Relaxed structures from a DFT study of a vacancy of O at the 180° domain wall on (010) in polar orthorhombic (Pca21) Hf0.5Zr0.5O2

They can include metastable forms and reference structures, such as a clean host or a free molecule. Learned potentials proposed many of the starting structures, and made any amorphous part.

The defect with the wall at one place (Hf28O111Zr28), relaxed in r2SCAN+rVV10:
167
Lattice="5.0629 5.2509 0 -5.0629 5.2509 0 0.001 0.0001 35.2089" pbc="T T T"
O -1.216 1.373 0.22
O -3.764 6.507 0.224
O 1.299 6.507 0.224
O -1.217 6.624 0.22
Hf 0.075 2.805 1.156
Zr -2.458 5.076 1.163
Zr 2.605 5.076 1.163
Hf 0.075 8.056 1.156
O -3.113 3.274 2.11
O 1.95 3.274 2.11
O -0.572 4.558 2.138
O -0.572 9.809 2.137
O -0.561 1.933 2.879
O -3.104 5.902 2.905
O 1.959 5.903 2.904
O -0.561 7.184 2.879
Hf 0.095 0.174 3.86
Hf 0.095 5.425 3.86
Zr -2.436 7.709 3.853
Zr 2.627 7.709 3.853
O -1.164 3.86 4.824
O -3.71 4.019 4.821
O 1.353 4.02 4.821
O -1.163 9.111 4.822
O -1.165 1.232 5.228
O -1.165 6.482 5.229
O -3.711 6.647 5.231
O 1.351 6.648 5.231
Hf 0.09 2.797 6.194
Zr -2.442 5.087 6.201
Zr 2.621 5.087 6.201
Hf 0.089 8.048 6.194
O -3.137 3.296 7.171
O 1.929 3.295 7.166
O -0.594 4.54 7.197
O -0.593 9.793 7.194
O -0.591 1.917 7.894
O -3.135 5.92 7.922
O 1.926 5.923 7.919
O -0.594 7.168 7.894
Hf 0.09 0.168 8.896
Hf 0.089 5.425 8.895
Zr -2.443 7.714 8.889
Zr 2.622 7.714 8.89
O -1.17 3.86 9.871
O -3.71 4.027 9.872
O 1.348 4.027 9.853
O -1.167 9.104 9.86
O -1.165 1.23 10.254
O -1.167 6.481 10.265
O -3.712 6.649 10.27
O 1.353 6.653 10.269
Hf 0.09 2.802 11.228
Zr -2.443 5.095 11.245
Zr 2.624 5.086 11.238
Hf 0.085 8.046 11.237
O -3.139 3.304 12.226
O 1.924 3.296 12.188
O -0.596 4.54 12.24
O -0.582 9.799 12.216
O -0.609 1.91 12.916
O -0.566 7.158 12.935
O -3.126 5.927 12.987
O 1.942 5.912 12.969
Hf 0.108 0.175 13.922
Hf 0.083 5.431 13.932
Zr -2.468 7.728 13.934
Zr 2.637 7.715 13.916
O -1.15 3.841 14.897
O 1.358 4.013 14.897
O -3.702 4.069 14.928
O -1.15 9.11 14.901
O -1.078 1.224 15.323
O -1.213 6.487 15.299
O 1.366 6.655 15.302
Hf 0.12 2.772 16.25
Zr -2.413 5.06 16.288
Zr 2.644 5.073 16.27
Hf 0.092 8.05 16.268
O 1.974 3.25 17.202
O -3.127 3.272 17.25
O -0.536 4.531 17.251
O -0.591 9.772 17.282
O -0.574 1.91 17.969
O -3.148 5.924 17.965
O 1.958 5.893 17.997
O -0.575 7.147 17.963
Hf 0.098 0.166 18.97
Hf 0.111 5.409 18.967
Zr -2.422 7.702 18.955
Zr 2.639 7.698 18.96
O -1.149 3.849 19.926
O -3.696 4.016 19.927
O 1.37 4.005 19.92
O -1.15 9.097 19.934
O -1.149 1.224 20.343
O -1.151 6.475 20.331
O -3.693 6.634 20.334
O 1.366 6.631 20.337
Hf 0.109 2.789 21.298
Zr -2.423 5.074 21.305
Zr 2.639 5.07 21.308
Hf 0.109 8.041 21.299
O -3.091 3.268 22.252
O 1.969 3.268 22.253
O -0.546 4.55 22.275
O -0.549 9.799 22.28
O -0.561 1.926 23.021
O -3.103 5.891 23.048
O 1.961 5.891 23.049
O -0.563 7.175 23.018
Hf 0.083 0.173 24.003
Hf 0.084 5.424 24.002
Zr -2.45 7.694 23.997
Zr 2.614 7.695 23.997
O 1.306 3.875 24.934
O -1.21 3.994 24.936
O 1.306 9.126 24.934
O -1.21 9.244 24.937
O -1.181 1.25 25.383
O -1.181 6.501 25.382
O -3.728 6.619 25.38
O 1.334 6.619 25.379
Hf 0.041 2.8 26.315
Zr -2.488 5.07 26.321
Zr 2.574 5.07 26.321
Hf 0.041 8.051 26.314
O -1.837 3.266 27.266
O -4.378 4.555 27.294
O 0.685 4.555 27.294
O -1.837 8.517 27.267
O 0.674 1.928 28.04
O 0.674 7.179 28.04
O -1.845 5.896 28.065
O 3.217 5.896 28.065
Hf 0.02 0.169 29.019
Hf 0.02 5.42 29.019
Zr -2.512 7.702 29.013
Zr 2.551 7.702 29.012
O 1.278 3.859 29.975
O -1.239 4.009 29.972
O 3.824 4.009 29.972
O 1.278 9.11 29.975
O -1.238 1.383 30.393
O -3.785 6.485 30.391
O 1.278 6.485 30.391
O -1.238 6.634 30.393
Hf 0.019 2.796 31.348
Hf 0.019 8.047 31.348
Zr -2.513 5.077 31.356
Zr 2.55 5.077 31.356
O -1.848 3.272 32.301
O -4.392 4.556 32.326
O 0.67 4.556 32.326
O -1.848 8.523 32.301
O 0.682 1.932 33.071
O -1.841 5.895 33.099
O 3.222 5.895 33.099
O 0.681 7.183 33.071
Zr -2.494 7.7 34.047
Zr 2.569 7.7 34.047
Hf 0.036 0.179 34.052
Hf 0.036 5.43 34.052
O -1.187 3.881 34.984
O -3.734 3.999 34.986
O 1.329 3.999 34.986
O -1.187 9.132 34.984
